Relaxed structures from a DFT study of a free-standing (100) film of 6 cation layers cut from rutile (P42/mnm) SnO2; bare

They can include metastable forms, forms that only their symmetry keeps from distorting, and reference structures, such as a clean host or a free molecule. Many lattices were held, and may come from another functional. Learned potentials proposed many of the starting structures, and made any amorphous part.

A film (12 O and 6 Sn atoms), relaxed in r2SCAN+rVV10:
18
Lattice="3.2005 0 0 0 4.7479 0 0 0 28" pbc="T T F"
O 1.613 4.1 7.003
Sn 0.013 4.726 8.025
O 1.613 1.101 8.868
O 0.012 3.399 9.555
Sn 1.613 2.415 10.428
O 0.012 1.467 11.327
O 1.612 3.843 11.906
Sn 0.012 0.037 12.808
O 1.612 0.976 13.716
O 0.012 3.349 14.282
Sn 1.612 2.411 15.19
O 0.012 1.47 16.092
O 1.612 3.841 16.67
Sn 0.011 0.041 17.57
O 1.611 1.025 18.444
O 0.011 3.475 19.129
Sn 1.611 2.353 19.974
O 0.011 1.729 20.997
